Relaxed structures from a DFT study of P on S's site in free-standing monolayer 1T-ZrS2

They can include metastable forms and reference structures, such as a clean host or a free molecule. Learned potentials proposed many of the starting structures, and made any amorphous part.

A slab (PS71Zr36, charge -1), relaxed in HSE06:
108
Lattice="22.0655 0 0 -11.0328 19.1093 0 0 0 19" pbc="T T F"
S 5.506 1.049 8.019
S 16.559 1.049 8.018
S 9.191 1.052 7.995
S 12.875 1.052 7.995
S 3.655 4.232 8.028
S 7.352 4.238 7.983
S 11.033 4.237 7.976
S 14.714 4.239 7.984
S 18.411 4.233 8.029
S -1.822 7.428 8.019
S 1.821 7.429 8.018
S 5.508 7.432 7.981
S 9.191 7.429 7.962
S 12.875 7.429 7.962
S 16.557 7.432 7.982
S -3.667 10.618 7.993
S 0 10.616 8.008
S 3.667 10.619 7.993
S 7.348 10.621 7.974
S 11.033 10.619 7.961
S 14.718 10.62 7.974
S -5.509 13.809 7.993
S -1.836 13.803 8
S 1.836 13.803 8
S 5.509 13.809 7.993
S 9.189 13.808 7.981
S 12.877 13.808 7.98
S -7.348 17.003 8.018
S -3.678 16.987 8.008
S 0 16.984 8
S 3.678 16.987 8.008
S 7.349 17.002 8.017
S 11.033 17.013 8.028
S 1.839 1.063 8.082
S 20.227 1.064 8.082
S 0 4.246 8.084
Zr 7.348 0.005 9.446
Zr 11.033 0.002 9.431
Zr 14.718 0.005 9.446
Zr 5.485 3.187 9.424
Zr 9.185 3.183 9.416
Zr 12.879 3.183 9.417
Zr 16.577 3.188 9.423
Zr 3.667 6.343 9.421
Zr 18.401 6.343 9.422
Zr 7.349 6.366 9.4
Zr 11.033 6.367 9.392
Zr 14.717 6.367 9.402
Zr -5.511 9.549 9.414
Zr -1.84 9.545 9.445
Zr 1.84 9.546 9.445
Zr 5.511 9.549 9.414
Zr 9.191 9.556 9.391
Zr 12.874 9.557 9.391
Zr -7.358 12.749 9.414
Zr -3.68 12.739 9.431
Zr 0 12.736 9.436
Zr 3.68 12.739 9.43
Zr 7.358 12.749 9.414
Zr 11.032 12.748 9.398
Zr -5.526 15.928 9.446
Zr -1.842 15.926 9.436
Zr 1.842 15.926 9.436
Zr 5.525 15.928 9.446
Zr 12.853 15.95 9.42
Zr 9.212 15.951 9.422
Zr 3.663 0.008 9.49
Zr 18.403 0.01 9.488
Zr 0.002 6.354 9.491
Zr 0.001 0.073 9.577
Zr -1.781 3.152 9.579
Zr 1.779 3.152 9.577
S 9.198 5.316 10.836
S 12.867 5.316 10.837
S 7.364 8.493 10.835
S 11.033 8.493 10.824
S 14.702 8.493 10.836
S 9.199 11.671 10.835
S 12.866 11.671 10.834
S 3.732 2.116 10.925
S 7.368 2.131 10.861
S 11.033 2.129 10.853
S 14.698 2.131 10.861
S 18.333 2.115 10.924
S 5.53 5.317 10.855
S 16.536 5.317 10.857
S -1.86 5.36 10.924
S 1.861 5.361 10.924
S -3.691 8.5 10.86
S 0 8.52 10.892
S 3.692 8.5 10.859
S -5.522 11.675 10.851
S -1.842 11.684 10.869
S 1.842 11.684 10.869
S 5.522 11.675 10.851
S -7.356 14.847 10.859
S 7.356 14.847 10.859
S 11.033 14.847 10.854
S -3.673 14.857 10.869
S 0 14.863 10.868
S 3.674 14.857 10.869
S -9.16 18.004 10.923
S -5.493 18.034 10.892
S -1.832 18.047 10.87
S 1.832 18.047 10.87
S 5.494 18.035 10.891
S 9.159 18.005 10.923
P 0 2.124 11.039

A slab (PS71Zr36, charge -2, net moment 1 μB), relaxed in r2SCAN+rVV10:
108
Lattice="22.0701 0 0 -11.035 19.1132 0 0 0 19" pbc="T T F"
S 5.508 1.051 8.007
S 9.192 1.054 7.989
S 12.877 1.054 7.985
S 16.561 1.052 8.013
S 3.656 4.234 8.022
S 7.354 4.241 7.977
S 11.034 4.24 7.975
S 14.716 4.242 7.98
S 18.414 4.235 8.026
S -1.827 7.432 8.013
S 1.824 7.432 8.005
S 5.508 7.435 7.979
S 9.193 7.433 7.955
S 12.876 7.433 7.964
S 16.559 7.435 7.978
S -3.67 10.621 7.989
S -0.002 10.619 8.002
S 3.67 10.621 7.984
S 7.349 10.624 7.974
S 11.035 10.623 7.961
S 14.72 10.624 7.977
S -5.512 13.812 7.993
S -1.838 13.806 7.989
S 1.835 13.807 7.995
S 5.512 13.811 7.983
S 9.191 13.811 7.983
S 12.878 13.81 7.979
S -7.351 17.003 8.012
S -3.68 16.99 8.004
S 0 16.987 7.991
S 3.678 16.991 8.003
S 7.352 17.004 8.01
S 11.036 17.014 8.026
S 1.837 1.063 8.074
S 20.232 1.064 8.074
S -0.001 4.246 8.073
Zr 7.352 0.005 9.448
Zr 11.036 0.002 9.434
Zr 5.491 3.19 9.426
Zr 9.188 3.185 9.422
Zr 12.88 3.184 9.422
Zr 16.578 3.188 9.427
Zr 3.672 6.349 9.426
Zr 18.403 6.347 9.43
Zr 7.355 6.371 9.408
Zr 11.035 6.37 9.403
Zr 14.719 6.369 9.413
Zr -1.839 9.548 9.449
Zr -5.512 9.553 9.424
Zr 1.843 9.551 9.445
Zr 5.514 9.553 9.421
Zr 9.193 9.559 9.403
Zr 12.875 9.56 9.403
Zr -3.678 12.742 9.436
Zr 0.002 12.74 9.44
Zr 3.681 12.741 9.434
Zr 11.034 12.749 9.414
Zr -7.358 12.751 9.426
Zr 7.359 12.75 9.422
Zr -1.84 15.93 9.44
Zr 1.844 15.929 9.438
Zr 12.855 15.949 9.43
Zr 9.21 15.952 9.427
Zr 3.665 0.008 9.487
Zr 14.719 0.005 9.451
Zr 18.404 0.007 9.491
Zr 0.004 6.359 9.486
Zr -5.525 15.931 9.451
Zr 5.524 15.929 9.45
Zr 0 0.067 9.58
Zr -1.785 3.155 9.581
Zr 1.786 3.157 9.575
S 11.038 8.495 10.844
S 3.734 2.116 10.935
S 7.371 2.131 10.872
S 11.037 2.13 10.869
S 14.705 2.133 10.875
S 18.34 2.116 10.938
S 5.531 5.318 10.874
S 9.202 5.316 10.853
S 12.872 5.317 10.861
S 16.543 5.317 10.872
S -1.855 5.362 10.938
S 1.86 5.36 10.932
S -3.688 8.502 10.875
S 0.003 8.52 10.904
S 3.692 8.501 10.871
S 7.366 8.496 10.858
S 14.707 8.495 10.858
S -5.519 11.678 10.874
S -1.839 11.685 10.882
S 1.844 11.686 10.888
S 5.525 11.677 10.866
S 9.201 11.674 10.863
S 12.872 11.673 10.856
S -7.353 14.852 10.876
S -3.672 14.861 10.886
S 0.004 14.866 10.88
S 3.676 14.861 10.886
S 7.36 14.853 10.875
S 11.036 14.853 10.876
S -9.158 18.011 10.939
S -5.494 18.041 10.902
S 5.497 18.039 10.908
S 9.163 18.01 10.935
S -1.83 18.052 10.887
S 1.835 18.052 10.882
P 0.005 2.125 11.045

A slab (PS71Zr36, charge -2, net moment 1 μB), relaxed in r2SCAN+rVV10:
108
Lattice="22.0701 0 0 -11.035 19.1132 0 0 0 19" pbc="T T F"
S 5.511 1.052 8.013
S 9.194 1.054 7.985
S 12.88 1.055 7.99
S 16.563 1.052 8.01
S 3.659 4.236 8.024
S 7.356 4.243 7.976
S 11.038 4.241 7.973
S 14.719 4.242 7.976
S 18.415 4.235 8.024
S -1.823 7.432 8.007
S 1.827 7.433 8.011
S 5.512 7.435 7.976
S 9.196 7.434 7.962
S 12.879 7.433 7.957
S 16.563 7.435 7.98
S -3.668 10.622 7.982
S 0.003 10.62 8.001
S 3.671 10.622 7.984
S 7.353 10.625 7.974
S 11.037 10.624 7.956
S 14.722 10.625 7.974
S -5.51 13.812 7.983
S -1.834 13.807 7.993
S 1.839 13.807 7.988
S 5.514 13.813 7.99
S 9.194 13.812 7.978
S 12.881 13.813 7.982
S -7.35 17.004 8.008
S -3.677 16.992 8.002
S 0.002 16.989 7.987
S 3.682 16.992 8.002
S 7.354 17.004 8.009
S 11.036 17.015 8.026
S 1.84 1.064 8.073
S 20.233 1.064 8.075
S 0.002 4.247 8.073
Zr 7.352 0.005 9.448
Zr 11.036 0.002 9.433
Zr 14.72 0.005 9.448
Zr 5.49 3.188 9.429
Zr 9.189 3.185 9.42
Zr 12.882 3.185 9.421
Zr 16.579 3.192 9.428
Zr -3.667 6.349 9.428
Zr 3.668 6.348 9.428
Zr 7.353 6.369 9.409
Zr 11.037 6.371 9.401
Zr 14.719 6.372 9.409
Zr -5.512 9.553 9.421
Zr -1.841 9.552 9.447
Zr 1.841 9.551 9.448
Zr 5.514 9.553 9.421
Zr 9.196 9.559 9.402
Zr 12.879 9.56 9.402
Zr -3.68 12.741 9.434
Zr 0 12.74 9.436
Zr 3.681 12.742 9.434
Zr 11.037 12.747 9.41
Zr -7.358 12.75 9.422
Zr 7.361 12.75 9.422
Zr -5.523 15.928 9.448
Zr -1.842 15.929 9.436
Zr 1.841 15.929 9.437
Zr 5.525 15.931 9.448
Zr 12.858 15.949 9.429
Zr 9.214 15.951 9.43
Zr 3.668 0.004 9.488
Zr 18.406 0.009 9.488
Zr 0 6.361 9.487
Zr 0.002 0.066 9.576
Zr -1.783 3.157 9.577
Zr 1.785 3.156 9.579
S 11.034 8.494 10.842
S 3.733 2.115 10.938
S 7.369 2.131 10.873
S 11.035 2.129 10.87
S 14.7 2.131 10.873
S 18.338 2.115 10.937
S 5.53 5.317 10.869
S 9.2 5.316 10.856
S 12.87 5.316 10.852
S 16.541 5.318 10.874
S -1.858 5.359 10.933
S 1.859 5.361 10.936
S -3.69 8.501 10.872
S 0 8.52 10.906
S 3.691 8.501 10.872
S 7.365 8.495 10.858
S 14.706 8.495 10.86
S -5.523 11.677 10.866
S -1.841 11.687 10.886
S 1.841 11.686 10.88
S 5.522 11.677 10.869
S 9.199 11.673 10.854
S 12.871 11.673 10.86
S -7.356 14.852 10.874
S -3.673 14.86 10.887
S -0.001 14.865 10.878
S 3.673 14.86 10.886
S 7.356 14.851 10.874
S 11.036 14.851 10.877
S -9.162 18.011 10.934
S -5.495 18.039 10.906
S 5.495 18.039 10.901
S 9.161 18.01 10.937
S -1.833 18.05 10.88
S 1.832 18.05 10.884
P 0 2.123 11.044

A slab (PS71Zr36, charge +2, net moment 1 μB), relaxed in HSE06:
108
Lattice="22.0655 0 0 -11.0328 19.1093 0 0 0 19" pbc="T T F"
S 1.814 0.957 7.805
S -0.117 4.241 7.854
S 3.85 4.319 7.865
S 18.155 4.339 7.997
S 1.839 7.468 7.98
S -7.368 16.849 7.979
S 11.004 16.866 8.022
S 5.52 1.097 8.058
S 20.259 1.086 8.076
S -1.947 7.454 8.051
S 5.583 7.46 8.136
S -3.748 10.606 8.136
S -0.026 10.64 8.073
S 3.696 10.641 8.117
S 12.834 13.707 8.148
S -5.551 13.754 8.127
S -1.859 13.806 8.122
S 1.837 13.826 8.145
S -3.679 16.987 8.104
S 9.195 1.111 8.205
S 12.848 1.099 8.233
S 16.508 1.094 8.183
S 7.413 4.29 8.173
S 16.46 7.43 8.216
S 7.378 10.617 8.214
S 14.654 10.571 8.222
S 5.524 13.814 8.18
S 9.186 13.79 8.207
S -0.003 17.011 8.166
S 3.67 17.004 8.179
S 7.356 16.982 8.16
S 10.997 4.266 8.299
S 14.645 4.269 8.264
S 9.194 7.425 8.287
S 12.825 7.419 8.311
S 11.011 10.582 8.265
Zr 1.886 3.237 8.924
Zr 19.952 3.34 9.171
Zr -7.363 18.977 9.241
Zr 11.077 18.938 9.275
Zr 5.588 3.268 9.414
Zr -0.021 6.4 9.351
Zr 3.662 6.402 9.429
Zr 18.385 0.013 9.536
Zr -1.848 9.573 9.49
Zr 1.821 9.573 9.474
Zr -0.012 12.749 9.546
Zr 12.878 15.825 9.507
Zr -5.498 15.88 9.515
Zr -3.697 19.098 9.541
Zr 18.325 6.462 9.603
Zr 5.488 9.569 9.583
Zr 16.51 9.574 9.638
Zr -3.682 12.727 9.553
Zr 7.326 12.729 9.632
Zr 14.699 12.709 9.612
Zr 3.66 12.753 9.58
Zr -1.848 15.922 9.555
Zr 1.822 15.924 9.607
Zr 5.498 15.937 9.602
Zr 9.15 15.888 9.631
Zr -0.023 19.098 9.624
Zr 3.655 19.097 9.618
Zr 9.19 3.172 9.733
Zr 12.821 3.19 9.706
Zr 16.435 3.18 9.674
Zr 7.341 6.419 9.694
Zr 14.666 6.381 9.739
Zr 12.84 9.546 9.732
Zr 9.175 9.563 9.709
Zr 11.006 12.714 9.667
Zr 11.003 6.375 9.769
S 1.789 5.171 10.658
S 3.322 2.042 10.811
S -1.804 5.208 10.798
S -9.181 18.051 10.798
S 18.504 2.207 10.887
S 5.396 5.254 10.946
S -0.009 8.422 10.87
S 3.612 8.443 10.927
S -5.634 18.068 10.863
S 9.309 18.142 10.903
S 7.212 2.123 10.989
S -3.646 8.504 11.019
S 1.81 11.642 10.963
S -5.511 11.695 11.04
S -1.845 11.655 10.966
S 5.475 11.676 11.035
S -7.366 14.886 10.976
S -3.707 14.867 10.979
S -0.031 14.851 11.002
S 3.667 14.865 11.027
S 11.053 14.899 11.019
S -1.907 18.04 11.007
S 5.561 18.082 11.017
S 10.996 2.089 11.127
S 14.705 2.103 11.108
S 9.121 5.3 11.149
S 16.579 5.311 11.076
S 7.278 8.505 11.1
S 14.717 8.513 11.135
S 9.159 11.701 11.106
S 12.868 11.708 11.099
S 7.346 14.891 11.058
S 1.823 18.04 11.051
P 1.241 2.031 11.195
S 12.851 5.293 11.171
S 10.996 8.51 11.171

A slab (PS71Zr36, charge +2, net moment 1 μB), relaxed in HSE06:
108
Lattice="22.0655 0 0 -11.0328 19.1093 0 0 0 19" pbc="T T F"
S 11.028 16.692 7.927
S 1.872 0.996 7.953
S 5.573 1.086 8.044
S 3.751 4.3 7.992
S 18.191 4.366 8.036
S -7.334 16.913 8.013
S -3.638 16.986 8.048
S 9.222 1.083 8.114
S 12.894 1.086 8.138
S -0.098 4.298 8.077
S -1.883 7.469 8.086
S 1.866 7.457 8.097
S 16.46 7.472 8.116
S -3.705 10.62 8.088
S 0.017 10.637 8.08
S 3.704 10.621 8.134
S 14.67 10.583 8.126
S 9.179 13.722 8.147
S 12.868 13.679 8.078
S -5.519 13.756 8.066
S -1.816 13.807 8.071
S 1.868 13.814 8.107
S 5.544 13.8 8.139
S 0.032 17.002 8.099
S 3.715 17.008 8.123
S 16.653 1.051 8.222
S 7.349 4.254 8.154
S 11.015 4.257 8.172
S 14.656 4.27 8.172
S 5.514 7.42 8.166
S 9.173 7.416 8.192
S 12.83 7.425 8.187
S 7.353 10.587 8.175
S 11.009 10.568 8.177
S 7.381 17.082 8.201
S 20.501 1.254 8.523
Zr 1.962 3.257 9.213
Zr -10.776 18.682 9.267
Zr -5.465 15.896 9.438
Zr -7.261 19.068 9.382
Zr 14.7 0.013 9.541
Zr 19.955 3.605 9.494
Zr 0.012 6.457 9.474
Zr 18.266 6.555 9.539
Zr -1.833 9.607 9.488
Zr 1.838 9.593 9.531
Zr 14.734 12.68 9.544
Zr -3.652 12.751 9.493
Zr 0.015 12.764 9.522
Zr 12.968 15.726 9.474
Zr -1.808 15.921 9.508
Zr 1.858 15.933 9.541
Zr 5.524 15.901 9.538
Zr -3.639 19.087 9.495
Zr 0.009 19.103 9.55
Zr 5.561 3.164 9.569
Zr 9.2 3.182 9.589
Zr 12.84 3.194 9.61
Zr 16.46 3.211 9.61
Zr 3.685 6.418 9.594
Zr 7.343 6.361 9.624
Zr 11.002 6.367 9.633
Zr 14.649 6.385 9.633
Zr 9.177 9.527 9.632
Zr 12.841 9.535 9.629
Zr 5.52 9.561 9.602
Zr 16.512 9.606 9.561
Zr 3.679 12.744 9.56
Zr 7.353 12.708 9.606
Zr 11.016 12.676 9.602
Zr 9.181 15.844 9.559
Zr 7.319 19.075 9.801
P -0.482 1.792 10.345
S 3.548 2.109 10.808
S 1.794 5.184 10.85
S -0.011 8.517 10.945
S -1.832 11.698 10.944
S -7.303 14.844 10.94
S -3.67 14.871 10.923
S -9.113 17.968 10.862
S -5.523 18.03 10.885
S 9.361 17.985 10.926
S 7.322 2.08 10.984
S 11.013 2.099 11.018
S 14.69 2.114 11.027
S 18.374 2.252 11.018
S 5.468 5.266 11.006
S 16.54 5.363 11.008
S -1.872 5.47 10.999
S 3.637 8.484 11.009
S 14.714 8.517 11.034
S -3.679 8.565 10.987
S -5.49 11.701 10.982
S 1.832 11.692 10.976
S 5.494 11.674 11.024
S 12.892 11.677 11.019
S 11.086 14.84 10.957
S 0.01 14.874 10.96
S 3.694 14.881 10.983
S 7.359 14.857 11.004
S -1.84 18.037 10.956
S 1.86 18.052 10.981
S 9.166 5.28 11.05
S 12.849 5.3 11.061
S 7.325 8.477 11.054
S 11.016 8.481 11.069
S 9.188 11.665 11.051
S 5.507 18.034 11.073

A slab (PS71Zr36, charge +1, net moment 2 μB), relaxed in HSE06:
108
Lattice="22.0655 0 0 -11.0328 19.1093 0 0 0 19" pbc="T T F"
S 1.801 1.066 8.033
S 20.251 1.062 8.031
S -0.005 4.278 7.956
S 3.773 4.307 8.01
S 18.305 4.299 8.027
S 1.867 7.462 8.038
S 11.03 16.84 8.01
S 5.518 1.088 8.093
S 9.195 1.086 8.126
S 12.869 1.086 8.128
S 16.543 1.089 8.101
S 7.363 4.255 8.148
S 5.554 7.443 8.114
S 16.523 7.432 8.133
S -1.874 7.456 8.051
S -3.702 10.622 8.094
S -0.002 10.636 8.06
S 3.701 10.625 8.086
S 7.375 10.598 8.13
S 14.696 10.596 8.138
S 9.195 13.748 8.105
S -5.53 13.791 8.097
S -1.847 13.813 8.084
S 1.842 13.813 8.083
S 5.528 13.791 8.094
S 12.872 13.751 8.109
S -7.363 16.97 8.065
S -3.681 16.996 8.085
S -0.002 17.003 8.098
S 3.676 16.996 8.086
S 7.356 16.969 8.064
S 11.035 4.256 8.167
S 14.712 4.254 8.16
S 9.206 7.421 8.172
S 12.869 7.419 8.179
S 11.036 10.586 8.156
Zr 1.923 3.293 9.286
Zr 20.139 3.279 9.296
Zr 11.022 18.942 9.345
Zr 0.004 6.414 9.426
Zr 11.031 -0.001 9.548
Zr -3.688 6.425 9.545
Zr 3.693 6.427 9.515
Zr -1.835 9.581 9.489
Zr 1.838 9.582 9.483
Zr 5.524 9.569 9.548
Zr -3.676 12.748 9.523
Zr 3.675 12.748 9.519
Zr 7.351 12.723 9.549
Zr -0.001 12.756 9.508
Zr -5.514 15.921 9.505
Zr -1.84 15.93 9.522
Zr 1.835 15.929 9.522
Zr 5.51 15.917 9.505
Zr 9.172 15.868 9.515
Zr 12.887 15.871 9.519
Zr -7.357 19.097 9.472
Zr -3.681 19.105 9.519
Zr 3.676 19.101 9.523
Zr 7.351 19.091 9.479
Zr 5.543 3.189 9.57
Zr 9.2 3.188 9.588
Zr 12.863 3.186 9.591
Zr 16.519 3.181 9.588
Zr 7.362 6.377 9.596
Zr 11.034 6.371 9.623
Zr 14.707 6.375 9.611
Zr 9.196 9.547 9.599
Zr 12.871 9.546 9.605
Zr -5.523 9.568 9.559
Zr 11.033 12.712 9.57
Zr 14.713 12.725 9.555
P 0.046 2.031 10.842
S 1.819 5.291 10.848
S 18.503 2.146 10.884
S 3.565 2.152 10.876
S -1.802 5.271 10.858
S 0.003 8.482 10.902
S -1.832 11.68 10.942
S 1.832 11.679 10.938
S 3.681 14.871 10.949
S -9.22 18.044 10.883
S 9.211 18.034 10.885
S -5.552 18.059 10.933
S 5.546 18.053 10.937
S 7.328 2.109 10.993
S 11.031 2.109 11.011
S 14.732 2.104 11.002
S 5.479 5.313 10.981
S 9.182 5.299 11.034
S 12.881 5.296 11.04
S 16.588 5.307 10.998
S -3.647 8.504 10.968
S 3.653 8.504 10.953
S 7.335 8.5 11.015
S 11.032 8.495 11.044
S 14.731 8.5 11.025
S -5.501 11.686 10.982
S 5.5 11.685 10.975
S 9.185 11.683 11.007
S 12.879 11.684 11.01
S -7.35 14.87 10.963
S -3.685 14.874 10.95
S -0.002 14.867 10.951
S 7.346 14.865 10.96
S 11.03 14.863 10.961
S -1.855 18.048 10.963
S 1.848 18.046 10.965

A slab (PS71Zr36, charge +1), relaxed in HSE06:
108
Lattice="22.0655 0 0 -11.0328 19.1093 0 0 0 19" pbc="T T F"
S 3.666 4.241 7.923
S 1.847 0.887 7.995
S 5.539 1.047 7.982
S 9.222 1.066 8.02
S 7.335 4.231 8.017
S -0.151 4.342 8.003
S 5.493 7.421 8.016
S 9.175 7.419 8.037
S -1.892 7.469 8.013
S 1.835 7.458 7.986
S 16.486 7.457 8.026
S -3.698 10.626 7.982
S 0.018 10.643 7.98
S 3.694 10.638 8.019
S 14.679 10.597 8.011
S 12.863 13.731 8.02
S -5.517 13.777 7.979
S -1.809 13.818 7.972
S 1.879 13.832 8.019
S -7.348 16.922 8.006
S -3.644 16.989 7.977
S 0.047 17.007 8.019
S 12.925 1.072 8.073
S 11.023 4.242 8.054
S 14.693 4.253 8.104
S 18.267 4.32 8.073
S 12.846 7.422 8.06
S 7.346 10.609 8.05
S 11.013 10.596 8.057
S 5.55 13.842 8.069
S 9.191 13.781 8.097
S 11.036 16.843 8.063
S 3.743 17.025 8.089
S 16.698 1.046 8.234
S 7.414 17.124 8.23
S 20.574 1.265 8.698
Zr 1.773 3.148 9.195
Zr 5.481 3.169 9.428
Zr 3.646 6.348 9.43
Zr 7.321 6.35 9.443
Zr 0.018 6.452 9.41
Zr -5.546 9.603 9.446
Zr -1.827 9.609 9.393
Zr 1.848 9.586 9.433
Zr -7.328 12.69 9.444
Zr -3.648 12.757 9.391
Zr 0.022 12.767 9.419
Zr -5.464 15.908 9.388
Zr -1.804 15.93 9.418
Zr -7.275 19.084 9.403
Zr -3.646 19.103 9.432
Zr 11.046 0.006 9.469
Zr 14.722 0.025 9.527
Zr 9.175 3.183 9.468
Zr 12.849 3.196 9.511
Zr 10.996 6.362 9.485
Zr 14.656 6.381 9.527
Zr 18.285 6.54 9.475
Zr 5.505 9.54 9.466
Zr 9.168 9.527 9.482
Zr 12.841 9.537 9.494
Zr 3.689 12.749 9.467
Zr 7.354 12.715 9.505
Zr 11.015 12.686 9.521
Zr 12.967 15.751 9.466
Zr 1.87 15.943 9.472
Zr 5.544 15.922 9.525
Zr 16.499 3.214 9.598
Zr -2.037 3.584 9.612
Zr 9.194 15.867 9.59
Zr -10.786 18.739 9.6
Zr 18.389 0 9.868
P -0.343 1.922 10.543
S 3.561 2.129 10.778
S 1.787 5.203 10.781
S -1.828 11.708 10.843
S -3.648 14.859 10.841
S 7.309 2.11 10.867
S 11 2.117 10.914
S 5.463 5.277 10.862
S 9.15 5.297 10.901
S 12.833 5.318 10.944
S -0.004 8.548 10.856
S 3.645 8.46 10.867
S 7.324 8.462 10.899
S 11.008 8.48 10.922
S 14.708 8.529 10.914
S -3.681 8.587 10.895
S 9.183 11.64 10.939
S -5.485 11.698 10.874
S 1.837 11.693 10.875
S 5.496 11.653 10.91
S 12.9 11.66 10.911
S -7.278 14.814 10.889
S 11.101 14.798 10.947
S 0.011 14.87 10.871
S 3.686 14.867 10.921
S -5.473 18.017 10.851
S -1.829 18.039 10.875
S 1.846 18.052 10.923
S 14.661 2.134 10.98
S 16.526 5.4 10.955
S -1.85 5.546 11.003
S 7.342 14.814 10.974
S -8.996 17.92 10.993
S 18.318 2.267 11.077
S 9.287 17.913 11.071
S 5.49 18.031 11.077

A slab (PS71Zr36, net moment 1 μB), relaxed in HSE06:
108
Lattice="22.0655 0 0 -11.0328 19.1093 0 0 0 19" pbc="T T F"
S 1.874 0.94 7.846
S 3.781 4.233 7.896
S -0.205 4.275 7.948
S 11.018 16.831 7.917
S 7.549 4.306 7.988
S 1.808 7.475 7.954
S 5.59 7.451 7.999
S 3.666 10.65 8.005
S 7.389 10.602 8.041
S 9.189 13.742 8.026
S 20.162 1.131 8.102
S 9.266 7.408 8.133
S -1.921 7.45 8.133
S 11.072 10.552 8.104
S -0.059 10.661 8.091
S 12.899 13.698 8.077
S 1.79 13.846 8.12
S 5.491 13.813 8.052
S -7.354 16.966 8.115
S 7.308 17.004 8.061
S 5.41 1.082 8.235
S 9.177 1.069 8.24
S 16.535 1.107 8.227
S 11.085 4.239 8.238
S 12.919 7.395 8.239
S -3.718 10.636 8.189
S 14.733 10.581 8.204
S -5.524 13.828 8.207
S -1.89 13.848 8.194
S -3.726 17.026 8.235
S -0.049 17.02 8.203
S 3.63 17.028 8.153
S 12.863 1.084 8.25
S 14.756 4.236 8.286
S 18.428 4.225 8.3
S 16.561 7.406 8.267
Zr 1.755 3.235 9.008
Zr 5.771 3.359 9.239
Zr 10.985 19.001 9.203
Zr 3.668 6.399 9.337
Zr 0.007 6.422 9.446
Zr 1.83 9.589 9.43
Zr 5.503 9.572 9.422
Zr 9.156 15.867 9.436
Zr 12.831 15.852 9.444
Zr 7.404 6.476 9.54
Zr 9.217 9.574 9.531
Zr 7.336 12.721 9.466
Zr 11.025 12.707 9.501
Zr 3.659 12.756 9.49
Zr 5.494 15.916 9.506
Zr -7.511 19.02 9.535
Zr 14.711 -0.001 9.643
Zr 12.884 9.54 9.634
Zr -1.85 9.569 9.571
Zr -3.692 12.743 9.641
Zr 14.702 12.715 9.613
Zr -0.023 12.764 9.564
Zr 1.818 15.935 9.603
Zr 7.352 19.076 9.574
Zr 7.299 0.035 9.657
Zr 11.02 -0.001 9.661
Zr -1.749 3.172 9.686
Zr 9.296 3.187 9.674
Zr 12.923 3.189 9.708
Zr 16.593 3.176 9.743
Zr -3.651 6.36 9.694
Zr 11.063 6.378 9.668
Zr 14.736 6.368 9.722
Zr -5.512 9.545 9.674
Zr -5.545 15.912 9.672
Zr -1.872 15.952 9.656
S 1.869 5.253 10.679
S 5.478 5.272 10.809
S 3.672 8.459 10.828
S -9.361 17.95 10.846
S 9.269 18.003 10.839
P 0.361 1.968 10.898
S 0.052 8.485 10.92
S 1.849 11.655 10.927
S 5.504 11.66 10.894
S 9.162 11.684 10.939
S 7.357 14.84 10.906
S 10.989 14.838 10.903
S 7.246 2.252 10.962
S -1.709 5.33 11.026
S 9.159 5.35 11.036
S 7.313 8.523 10.956
S 11.002 8.523 11.047
S -1.825 11.682 11.027
S 12.829 11.693 11.017
S 3.687 14.841 10.974
S -7.442 14.865 11.008
S -0.011 14.861 11.04
S 5.546 18.001 11.009
S -5.659 18.123 11.036
S 2.479 1.986 11.1
S 11.024 2.126 11.137
S 14.731 2.091 11.137
S 18.493 2.062 11.084
S 12.871 5.315 11.134
S -3.629 8.515 11.081
S 14.709 8.513 11.124
S -5.53 11.693 11.076
S -3.715 14.882 11.097
S 1.835 18.035 11.071
S -1.896 18.085 11.091
S 16.595 5.309 11.154
